Relaxed crystal structures

Sr3Fe2O5Cl2 (I4/mmm), relaxed in PBE:
{"group": "I4/mmm", "cell": {"a": 3.939, "c": 24.732}, "sites": [["Sr", "2a", 0, 0, 0], ["Sr", "4e", 0, 0, 0.1533], ["Fe", "4e", 0, 0, 0.4239], ["O", "2b", 0, 0, 0.5], ["O", "8g", 0, 0.5, 0.0878], ["Cl", "4e", 0, 0, 0.298]]}

FeMoO4Cl (P4/nmm), relaxed in PBE:
{"group": "P4/nmm", "origin": 2, "cell": {"a": 6.731, "c": 5.788}, "sites": [["Mo", "2a", 0.75, 0.25, 0], ["Fe", "2c", 0.25, 0.25, 0.2607], ["Cl", "2c", 0.25, 0.25, 0.6404], ["O", "8i", 0.25, 0.5345, 0.1768]]}

Sr2FeSbO6 (P21/c), relaxed in PBE:
{"group": "P2_1/n", "cell": {"a": 5.687, "b": 5.671, "c": 7.985, "beta": 90.02}, "sites": [["Fe", "2a", 0, 0, 0], ["Sb", "2d", 0, 0, 0.5], ["Sr", "4e", 0.0036, 0.4828, 0.2497], ["O", "4e", -0.0545, 0.0064, 0.2504], ["O", "4e", 0.2741, 0.2286, 0.0287], ["O", "4e", 0.2292, 0.7265, 0.0289]]}

K3FeO4 (I-42m), relaxed in PBE:
{"group": "I-42m", "cell": {"a": 6.595, "c": 7.148}, "sites": [["Fe", "2a", 0, 0, 0], ["K", "2b", 0, 0, 0.5], ["K", "4d", 0, 0.5, 0.25], ["O", "8i", 0.142, 0.142, 0.1552]]}

K3VO4 (I-42m), no spin, relaxed in PBE:
{"group": "I-42m", "cell": {"a": 6.584, "c": 7.141}, "sites": [["V", "2a", 0, 0, 0], ["K", "2b", 0, 0, 0.5], ["K", "4d", 0, 0.5, 0.25], ["O", "8i", 0.152, 0.152, 0.1398]]}

Cs5FeO4 (I-4), relaxed in PBE:
{"group": "I-4", "cell": {"a": 9.837, "c": 7.035}, "sites": [["Fe", "2a", 0, 0, 0], ["Cs", "2b", 0, 0, 0.5], ["Cs", "8g", 0.3158, 0.1393, -0.0357], ["O", "8g", 0.0688, 0.1473, 0.1488]]}

CsK4FeO4 (I-4), relaxed in PBE:
{"group": "I-4", "cell": {"a": 9.163, "c": 6.967}, "sites": [["Fe", "2a", 0, 0, 0], ["Cs", "2b", 0, 0, 0.5], ["K", "8g", 0.2953, 0.1614, -0.0871], ["O", "8g", 0.0765, 0.1561, 0.1518]]}

Cs4FeO4 (I-4), relaxed in PBE:
{"group": "I-4", "cell": {"a": 8.619, "c": 6.433}, "sites": [["Fe", "2a", 0, 0, 0], ["Cs", "8g", 0.3717, 0.2013, 0.02], ["O", "8g", 0.0507, 0.184, 0.1187]]}

CsTl4FeO4 (I-4), relaxed in PBE:
{"group": "I-4", "cell": {"a": 9.183, "c": 7.015}, "sites": [["Fe", "2a", 0, 0, 0], ["Cs", "2b", 0, 0, 0.5], ["Tl", "8g", 0.3192, 0.1016, -0.0031], ["O", "8g", 0.0806, 0.1622, 0.1317]]}

Cs4FeO4 (P42/n), relaxed in PBE:
{"group": "P4_2/n", "origin": 1, "cell": {"a": 8.608, "c": 6.643}, "sites": [["Fe", "2a", 0, 0, 0], ["Cs", "8g", 0.366, 0.2082, -0.0126], ["O", "8g", 0.0523, 0.1832, 0.1171]]}

Cs5FeO3I (Amm2), relaxed in PBE:
{"group": "Amm2", "cell": {"a": 8.593, "b": 10.802, "c": 8.181}, "sites": [["Cs", "2a", 0, 0, 0], ["Cs", "8f", 0.2257, 0.202, 0.3681], ["Fe", "2a", 0, 0, 0.5911], ["O", "2a", 0, 0, 0.3617], ["O", "4d", 0, 0.1566, 0.6845], ["I", "2b", 0.5, 0, 0.0668]]}
